Relaxed structures: Fm-3m TaC(100) on Fm-3m BaO(100)

8 cells of TaC(100) on 5 of BaO(100), with [010] along [01-3]; the film is strained by −2.1% and −2.1% in the plane and +0.7% along its normal. The learned potential PET-MAD placed the film on the substrate, for up to three pairs of terminations. DFT then relaxed up to 6 Å on each side of the interface, with the rest of the substrate held and the rest of the film rigid, and the same atoms of each slab alone.

The interface (35 Ba, 48 C, 35 O and 48 Ta atoms), relaxed in r2SCAN+rVV10:
166
Lattice="3.9007 7.8013 0 -7.8013 3.9007 0 0 0 44.8" pbc="T T F"
Ba -3.901 3.9 6.811
Ba 0 3.9 6.811
Ba -3.901 7.8 6.811
Ba -0.001 7.8 6.811
Ba 3.9 7.8 6.811
O -1.955 1.942 6.949
O -5.856 5.843 6.949
O -1.955 5.843 6.949
O 1.946 5.843 6.949
O -1.955 9.743 6.949
O -0.007 0.004 9.483
Ba -1.947 1.954 9.541
O -3.908 3.905 9.483
O -0.007 3.905 9.483
Ba -5.848 5.855 9.541
Ba -1.947 5.855 9.541
Ba 1.953 5.855 9.541
O -3.908 7.806 9.483
O -0.007 7.806 9.483
Ba -1.947 9.755 9.541
Ba 0 0 12.321
O -1.95 1.95 12.321
Ba -3.901 3.901 12.321
Ba 0 3.901 12.321
O -5.851 5.851 12.321
O -1.95 5.851 12.321
O 1.95 5.851 12.321
Ba -3.901 7.801 12.321
Ba 0 7.801 12.321
O -1.95 9.752 12.321
O 0 0 15.079
Ba -1.95 1.95 15.079
O -3.901 3.901 15.079
O 0 3.901 15.079
Ba -5.851 5.851 15.079
Ba -1.95 5.851 15.079
Ba 1.95 5.851 15.079
O -3.901 7.801 15.079
O 0 7.801 15.079
Ba -1.95 9.752 15.079
Ba 0 0 17.837
O -1.95 1.95 17.837
Ba -3.901 3.901 17.837
Ba 0 3.901 17.837
O -5.851 5.851 17.837
O -1.95 5.851 17.837
O 1.95 5.851 17.837
Ba -3.901 7.801 17.837
Ba 0 7.801 17.837
O -1.95 9.752 17.837
Ba -1.955 1.947 20.605
Ba -5.852 5.842 20.608
Ba 1.965 5.845 20.611
Ba -1.947 5.861 20.609
Ba -1.95 9.75 20.55
O -3.945 3.834 20.677
O 0 3.899 20.683
O -0.054 7.847 20.686
O -3.852 7.856 20.682
O -3.833 11.655 20.674
O -1.962 1.92 23.142
O -5.817 5.809 23.142
O -1.987 5.874 23.14
O 2.01 5.893 23.138
Ba -0.026 3.898 23.387
Ba -3.819 3.981 23.445
Ba 0.103 7.711 23.447
Ba -0.078 0.09 23.458
Ba -3.999 7.702 23.459
O -1.875 9.739 24.334
Ta -1.866 9.738 26.208
C -0.874 1.922 26.633
C -4.772 3.886 26.61
C -1.87 4.854 26.638
C 1.06 5.853 26.646
C -5.741 6.822 26.641
C -2.845 7.79 26.616
C 0.088 8.752 26.613
C -3.809 10.726 26.613
Ta 0.095 3.889 26.848
Ta -2.814 2.895 26.854
Ta -6.715 4.884 26.856
Ta -3.804 5.837 26.905
Ta -0.898 6.795 26.861
Ta 2.041 7.787 26.905
Ta -4.803 8.78 26.863
C -2.836 2.902 28.927
C 0.093 3.887 28.895
C -6.723 4.86 28.927
C -3.808 5.837 28.946
C -0.892 6.816 28.93
C 2.043 7.788 28.946
C -4.78 8.773 28.932
C -1.859 9.739 28.88
Ta -0.85 1.986 29.01
Ta -4.825 3.789 28.989
Ta -1.809 4.83 29.011
Ta 1.036 5.789 29.014
Ta -5.807 6.843 29.012
Ta -2.791 7.886 28.994
Ta -0.006 8.806 28.992
Ta -3.71 10.673 28.991
Ta -2.829 2.911 31.14
Ta -6.731 4.867 31.139
Ta -3.807 5.839 31.124
Ta -0.885 6.81 31.144
Ta 2.043 7.789 31.124
Ta -4.786 8.766 31.143
C -0.887 1.924 31.23
C -4.775 3.9 31.208
Ta 0.092 3.886 31.154
C -1.87 4.867 31.232
C 1.073 5.851 31.233
C -5.745 6.808 31.231
C -2.84 7.776 31.21
C 0.106 8.756 31.209
Ta -1.857 9.737 31.182
C -3.82 10.722 31.209
Ta -0.882 1.937 33.454
C -2.833 2.913 33.454
Ta -4.783 3.888 33.454
C 0.093 3.888 33.454
C -6.733 4.863 33.454
Ta -1.857 4.863 33.454
C -3.808 5.838 33.454
Ta 1.068 5.838 33.454
Ta -5.758 6.813 33.454
C -0.882 6.813 33.454
Ta -2.833 7.788 33.454
C 2.043 7.788 33.454
C -4.783 8.764 33.454
Ta 0.093 8.764 33.454
C -1.857 9.739 33.454
Ta -3.808 10.714 33.454
Ta -2.834 2.914 35.637
Ta 0.091 3.889 35.637
Ta -6.735 4.864 35.637
Ta -3.809 5.839 35.637
Ta -0.884 6.814 35.637
Ta 2.042 7.79 35.637
Ta -4.785 8.765 35.637
Ta -1.859 9.74 35.637
C -0.884 1.939 35.716
C -4.785 3.89 35.716
C -1.859 4.865 35.716
C 1.066 5.84 35.716
C -5.76 6.815 35.716
C -2.835 7.79 35.716
C 0.091 8.765 35.716
C -3.81 10.716 35.716
Ta -0.879 1.943 37.787
Ta -4.78 3.893 37.787
Ta -1.854 4.868 37.787
Ta 1.071 5.843 37.787
Ta -5.755 6.819 37.787
Ta -2.829 7.794 37.787
Ta 0.096 8.769 37.787
Ta -3.804 10.719 37.787
C -2.83 2.916 38.03
C 0.096 3.892 38.03
C -6.73 4.867 38.03
C -3.805 5.842 38.03
C -0.879 6.817 38.03
C 2.046 7.792 38.03
C -4.78 8.767 38.03
C -1.854 9.743 38.03

The strained slab of Fm-3m TaC(100) alone (48 C and 48 Ta atoms), relaxed in r2SCAN+rVV10:
96
Lattice="3.9007 7.8013 0 -7.8013 3.9007 0 0 0 25.6" pbc="T T F"
C -0.712 1.919 7.088
C -4.613 3.869 7.088
C -1.688 4.844 7.088
C 1.238 5.819 7.088
C -5.588 6.795 7.088
C -2.663 7.77 7.088
C 0.263 8.745 7.088
C -3.638 10.695 7.088
Ta -2.663 2.894 7.299
Ta 0.263 3.869 7.299
Ta -6.563 4.844 7.299
Ta -3.638 5.819 7.299
Ta -0.712 6.795 7.299
Ta 2.213 7.77 7.299
Ta -4.613 8.745 7.299
Ta -1.688 9.72 7.299
C -2.663 2.894 9.379
C 0.262 3.869 9.379
C -6.564 4.844 9.38
C -3.639 5.819 9.38
C -0.713 6.794 9.38
C 2.212 7.769 9.38
C -4.614 8.745 9.379
C -1.688 9.72 9.379
Ta -0.714 1.919 9.462
Ta -4.614 3.869 9.462
Ta -1.688 4.844 9.462
Ta 1.237 5.819 9.462
Ta -5.589 6.795 9.462
Ta -2.664 7.77 9.462
Ta 0.262 8.745 9.462
Ta -3.639 10.695 9.462
Ta -2.665 2.894 11.615
Ta 0.26 3.87 11.615
Ta -6.565 4.845 11.615
Ta -3.639 5.821 11.615
Ta -0.714 6.794 11.615
Ta 2.212 7.77 11.615
Ta -4.614 8.746 11.615
Ta -1.688 9.722 11.615
C -0.714 1.919 11.693
C -4.614 3.871 11.693
C -1.69 4.845 11.693
C 1.236 5.82 11.693
C -5.59 6.796 11.693
C -2.664 7.771 11.693
C 0.261 8.744 11.693
C -3.639 10.696 11.693
Ta -0.712 1.919 13.921
C -2.663 2.894 13.921
Ta -4.613 3.869 13.921
C 0.263 3.869 13.921
C -6.563 4.844 13.921
Ta -1.688 4.844 13.921
C -3.638 5.819 13.921
Ta 1.238 5.819 13.921
Ta -5.588 6.795 13.921
C -0.712 6.795 13.921
Ta -2.663 7.77 13.921
C 2.213 7.77 13.921
C -4.613 8.745 13.921
Ta 0.263 8.745 13.921
C -1.688 9.72 13.921
Ta -3.638 10.695 13.921
Ta -2.664 2.895 16.104
Ta 0.261 3.87 16.104
Ta -6.565 4.845 16.104
Ta -3.64 5.821 16.104
Ta -0.714 6.796 16.104
Ta 2.212 7.771 16.104
Ta -4.615 8.746 16.104
Ta -1.689 9.721 16.104
C -0.714 1.921 16.184
C -4.615 3.871 16.184
C -1.69 4.846 16.184
C 1.236 5.821 16.184
C -5.59 6.796 16.184
C -2.665 7.772 16.184
C 0.261 8.747 16.184
C -3.64 10.697 16.184
Ta -0.709 1.924 18.255
Ta -4.61 3.874 18.255
Ta -1.684 4.849 18.255
Ta 1.241 5.825 18.255
Ta -5.585 6.8 18.255
Ta -2.659 7.775 18.255
Ta 0.266 8.75 18.255
Ta -3.635 10.701 18.255
C -2.66 2.898 18.498
C 0.266 3.873 18.498
C -6.56 4.848 18.498
C -3.635 5.823 18.498
C -0.709 6.798 18.498
C 2.216 7.774 18.498
C -4.61 8.749 18.498
C -1.684 9.724 18.498
